Relaxed point defects in YGe (Cmcm)

Each is one defect in a periodic cell, named by the atoms that it adds and removes. Nearby atoms may have rearranged, and its site needn't be the most stable one. Unless it was free, the lattice is the bulk crystal's, which may come from another functional.

One Y vacancy (Ge24Y23, net moment 2.3 μB), relaxed in r2SCAN:
47
Lattice="6.4707 6.5542 -6.464 6.4707 -6.5542 6.464 0 13.1084 -25.8562" pbc="T T T"
Y 4.315 16.055 -27.474
Y 8.626 16.055 -27.474
Ge 6.471 14.463 -26.174
Y 4.341 13.745 -24.24
Y 8.601 13.745 -24.24
Ge 2.2 11.775 -22.936
Ge 6.471 11.776 -22.926
Ge 10.742 11.775 -22.936
Ge 6.471 14.463 -22.306
Y 6.471 9.487 -21.018
Y 4.323 12.499 -21.007
Y 8.619 12.499 -21.007
Ge 4.347 7.857 -19.687
Ge 8.595 7.857 -19.687
Ge 6.471 11.745 -19.074
Y 4.317 10.154 -17.776
Y 8.625 10.154 -17.776
Ge 4.347 7.857 -15.865
Ge 8.595 7.857 -15.865
Y 6.471 5.998 -14.664
Y 6.471 9.487 -14.534
Ge 4.305 7.887 -13.255
Ge 8.637 7.887 -13.255
Ge 4.322 5.224 -12.627
Ge 8.62 5.224 -12.627
Y 6.471 3.635 -11.312
Y 6.471 7.161 -11.312
Ge 4.322 5.224 -9.997
Ge 8.62 5.224 -9.997
Y 4.315 2.946 -8.078
Y 8.626 2.946 -8.078
Y 6.471 5.998 -7.96
Ge 6.471 1.386 -6.764
Ge 4.271 5.221 -6.152
Ge 8.67 5.221 -6.152
Y 4.322 0.621 -4.848
Y 8.62 0.621 -4.848
Y 6.471 3.708 -4.848
Ge 6.471 -1.363 -3.551
Ge 2.166 1.333 -2.905
Ge 10.776 1.333 -2.905
Ge 6.471 1.386 -2.932
Y 4.323 -0.609 -1.618
Y 8.619 -0.609 -1.618
Ge 6.471 -1.333 0.302
Y 4.329 -2.929 1.616
Y 8.612 -2.929 1.616

One Ge vacancy (Ge23Y24, net moment 2 μB), relaxed in r2SCAN:
47
Lattice="6.4707 6.5542 -6.464 6.4707 -6.5542 6.464 0 13.1084 -25.8562" pbc="T T T"
Y 4.303 16.027 -27.469
Y 8.639 16.027 -27.469
Ge 6.471 14.462 -26.146
Y 4.301 13.742 -24.245
Y 8.64 13.742 -24.245
Ge 6.471 11.749 -22.935
Ge 2.158 11.779 -22.923
Ge 10.783 11.779 -22.923
Ge 6.471 14.479 -22.336
Y 6.471 9.409 -21.086
Y 4.339 12.505 -21.028
Y 8.603 12.505 -21.028
Ge 4.323 7.89 -19.701
Ge 8.619 7.89 -19.701
Y 6.471 7.168 -17.777
Y 4.364 10.167 -17.738
Y 8.577 10.167 -17.738
Ge 4.306 7.886 -15.843
Ge 8.635 7.886 -15.843
Y 6.471 5.925 -14.527
Y 6.471 9.476 -14.519
Ge 4.305 7.889 -13.231
Ge 8.637 7.889 -13.231
Ge 4.248 5.221 -12.615
Ge 8.694 5.221 -12.615
Y 6.471 3.649 -11.332
Y 6.471 7.175 -11.316
Ge 4.297 5.204 -10.005
Ge 8.644 5.204 -10.005
Y 4.33 2.932 -8.072
Y 8.611 2.932 -8.072
Y 6.471 5.926 -8.098
Ge 6.471 1.266 -6.801
Ge 4.313 5.221 -6.161
Ge 8.629 5.221 -6.161
Y 6.471 3.631 -4.854
Y 4.349 0.625 -4.847
Y 8.593 0.625 -4.847
Ge 6.471 -1.334 -3.585
Ge 2.17 1.324 -2.952
Ge 10.771 1.324 -2.952
Ge 6.471 1.331 -2.912
Y 4.34 -0.63 -1.616
Y 8.602 -0.63 -1.616
Ge 6.471 -1.328 0.345
Y 4.294 -2.929 1.613
Y 8.648 -2.929 1.613
